Relaxed point defects in LaNi4Cu (Cmmm)

Each is one defect in a periodic cell, named by the atoms that it adds and removes. Nearby atoms may have rearranged, and its site needn't be the most stable one. Unless it was free, the lattice is the bulk crystal's, which may come from another functional.

One interstitial H atom (Cu2HLa2Ni8), relaxed in PBEsol with the lattice free:
13
Lattice="5.0131 -0.0134 0 -7.5076 -4.299 3.9131 -7.5075 -4.299 -3.9131" pbc="T T T"
Cu -5.007 -4.335 -1.996
Ni -11.267 -6.477 -1.91
Ni -1.253 -2.185 -1.907
H -1.253 -2.185 -0.053
Ni -7.643 -7.172 -0.039
Ni -9.878 -5.796 -0.039
La -7.438 -4.383 -0.039
Ni -4.78 -2.88 -0.039
Ni 2.274 -1.49 -0.039
Ni -11.267 -6.477 1.831
Ni -1.253 -2.185 1.829
Cu -5.007 -4.335 1.917
La -2.577 -4.286 3.874
